Relaxed point defects in Hf3ZrN4 (P63/mmc)

Each is one defect in a periodic cell, named by the atoms that it adds and removes. Nearby atoms may have rearranged, and its site needn't be the most stable one. Unless it was free, the lattice is the bulk crystal's, which may come from another functional.

One interstitial Br atom (BrHf42N56Zr14), relaxed in r2SCAN with the lattice free:
113
Lattice="6.4416 5.5724 -0.0018 1.6116 -8.36 0.0026 0.0001 0.0065 -21.3539" pbc="T T T"
N 4.735 -0.829 -20.19
N 3.312 1.963 -20.172
N 1.619 -6.467 -20.119
N 3.205 -3.708 -20.111
N 6.501 -3.722 -20.073
N 1.568 -0.942 -20.079
N 6.458 1.89 -20.075
Hf 6.208 -1.762 -19.025
Hf 1.832 1.029 -19.041
Hf 4.834 -4.565 -18.793
Hf 3.212 -1.827 -18.797
Hf 4.833 0.934 -18.779
Hf 1.632 -4.705 -18.747
Hf 6.453 3.538 -18.625
N 1.817 -2.908 -17.606
N 4.618 2.687 -17.598
Br 1.611 -8.035 -17.534
N 3.239 -5.558 -17.517
N 4.85 -2.773 -17.497
N 3.198 0.009 -17.511
N 6.433 0.015 -17.491
N 6.447 3.739 -16.445
Zr 6.281 -3.78 -15.959
Zr 3.227 -3.706 -16.01
Zr 1.779 -0.987 -15.957
Zr 4.848 -0.932 -16.024
Zr 6.421 1.805 -16.011
Zr 3.187 1.859 -16.031
Zr 1.607 -6.305 -15.786
N 3.238 -5.53 -14.499
N 1.648 -2.776 -14.473
N 4.826 -2.762 -14.489
N 3.24 0.03 -14.499
N 6.42 0.027 -14.472
N 4.79 2.78 -14.493
N 1.614 -8.301 -14.443
Hf 4.808 -4.635 -13.268
Hf 3.247 -1.833 -13.27
Hf 6.444 -1.834 -13.265
Hf 4.829 0.949 -13.285
Hf 1.611 0.957 -13.266
Hf 6.445 3.759 -13.269
Hf 1.62 -4.594 -13.235
N 1.611 -6.484 -11.968
N 3.224 -3.674 -11.966
N 6.441 -3.692 -11.98
N 1.613 -0.902 -11.981
N 4.837 -0.901 -11.958
N 3.229 1.884 -11.976
N 6.436 1.895 -11.981
Hf 4.837 -2.771 -10.65
Hf 3.214 0.035 -10.653
Hf 1.614 -8.334 -10.64
Hf 3.224 -5.541 -10.64
Hf 1.611 -2.761 -10.645
Hf 6.444 0.036 -10.648
Hf 4.837 2.813 -10.647
N 1.609 -4.618 -9.317
N 4.835 -4.614 -9.32
N 3.23 -1.824 -9.325
N 6.438 -1.826 -9.324
N 4.831 0.947 -9.324
N 1.612 0.955 -9.323
N 6.445 3.745 -9.326
Hf 1.616 -6.475 -8.041
Hf 3.219 -3.689 -8.04
Hf 6.444 -3.689 -8.04
Hf 1.607 -0.903 -8.039
Hf 4.834 -0.899 -8.031
Hf 3.223 1.889 -8.045
Hf 6.443 1.889 -8.043
N 1.613 -8.329 -6.796
N 3.224 -5.545 -6.799
N 1.614 -2.758 -6.795
N 4.834 -2.757 -6.798
N 3.22 0.029 -6.804
N 6.445 0.028 -6.801
N 4.829 2.813 -6.8
Zr 1.614 -4.616 -5.363
Zr 4.834 -4.613 -5.364
Zr 3.223 -1.829 -5.363
Zr 6.443 -1.829 -5.362
Zr 1.612 0.958 -5.364
Zr 4.835 0.957 -5.363
Zr 6.44 3.743 -5.367
N 1.612 -8.329 -3.933
N 3.222 -5.542 -3.933
N 1.615 -2.758 -3.92
N 4.835 -2.754 -3.923
N 3.227 0.029 -3.934
N 6.436 0.029 -3.935
N 4.837 2.817 -3.927
Hf 1.604 -6.467 -2.692
Hf 3.232 -3.692 -2.687
Hf 6.456 -3.686 -2.698
Hf 1.607 -0.889 -2.715
Hf 4.827 -0.901 -2.69
Hf 3.219 1.894 -2.719
Hf 6.457 1.883 -2.704
N 1.604 -4.604 -1.402
N 4.847 -4.61 -1.414
N 3.197 -1.833 -1.419
N 6.446 -1.832 -1.423
N 1.616 0.945 -1.427
N 4.844 0.98 -1.421
N 6.453 3.747 -1.397
Hf 3.22 -5.543 -0.103
Hf 4.834 -2.748 -0.079
Hf 3.232 0.022 -0.095
Hf 6.452 0.022 -0.076
Hf 4.82 2.835 -0.056
Hf 1.607 -8.322 -0.038
Hf 1.616 -2.757 -0.049
